Relaxed crystal structures

MnRhIr (I4mm), relaxed in r2SCAN:
{"group": "I4mm", "cell": {"a": 2.713, "c": 11.191}, "sites": [["Mn", "2a", 0, 0, 0], ["Rh", "2a", 0, 0, 0.3345], ["Ir", "2a", 0, 0, 0.6638]]}

MnRhIr (P4mm), relaxed in r2SCAN:
{"group": "P4mm", "cell": {"a": 2.716, "c": 11.118}, "sites": [["Mn", "1a", 0, 0, 0], ["Ir", "1b", 0.5, 0.5, 0.1642], ["Mn", "1a", 0, 0, 0.3285], ["Ir", "1b", 0.5, 0.5, 0.4935], ["Rh", "1a", 0, 0, 0.6644], ["Rh", "1b", 0.5, 0.5, 0.8357]]}

MnIrPt (P4mm), relaxed in r2SCAN:
{"group": "P4mm", "cell": {"a": 2.758, "c": 11.398}, "sites": [["Mn", "1a", 0, 0, 0], ["Pt", "1b", 0.5, 0.5, 0.1664], ["Mn", "1a", 0, 0, 0.3324], ["Pt", "1b", 0.5, 0.5, 0.4962], ["Ir", "1a", 0, 0, 0.6744], ["Ir", "1b", 0.5, 0.5, 0.8343]]}

MnRhIr (I4mm), relaxed in r2SCAN:
{"group": "I4mm", "cell": {"a": 2.718, "c": 33.234}, "sites": [["Mn", "2a", 0, 0, 0], ["Ir", "2a", 0, 0, 0.5549], ["Mn", "2a", 0, 0, 0.1096], ["Ir", "2a", 0, 0, 0.6643], ["Mn", "2a", 0, 0, 0.2192], ["Ir", "2a", 0, 0, 0.774], ["Rh", "2a", 0, 0, 0.3315], ["Rh", "2a", 0, 0, 0.8881], ["Rh", "2a", 0, 0, 0.4452]]}

MnRhIr (P4/mmm), relaxed in r2SCAN:
{"group": "P4/mmm", "cell": {"a": 2.718, "c": 11.174}, "sites": [["Ir", "1a", 0, 0, 0], ["Mn", "2h", 0.5, 0.5, 0.1635], ["Rh", "2g", 0, 0, 0.331], ["Ir", "1d", 0.5, 0.5, 0.5]]}

MnRhIr (P4mm), relaxed in r2SCAN:
{"group": "P4mm", "cell": {"a": 2.718, "c": 22.137}, "sites": [["Mn", "1a", 0, 0, 0], ["Ir", "1b", 0.5, 0.5, 0.0825], ["Mn", "1a", 0, 0, 0.1646], ["Ir", "1b", 0.5, 0.5, 0.2468], ["Mn", "1a", 0, 0, 0.329], ["Ir", "1b", 0.5, 0.5, 0.4112], ["Mn", "1a", 0, 0, 0.4936], ["Ir", "1b", 0.5, 0.5, 0.5759], ["Rh", "1a", 0, 0, 0.6619], ["Rh", "1b", 0.5, 0.5, 0.7476], ["Rh", "1a", 0, 0, 0.8321], ["Rh", "1b", 0.5, 0.5, 0.9177]]}
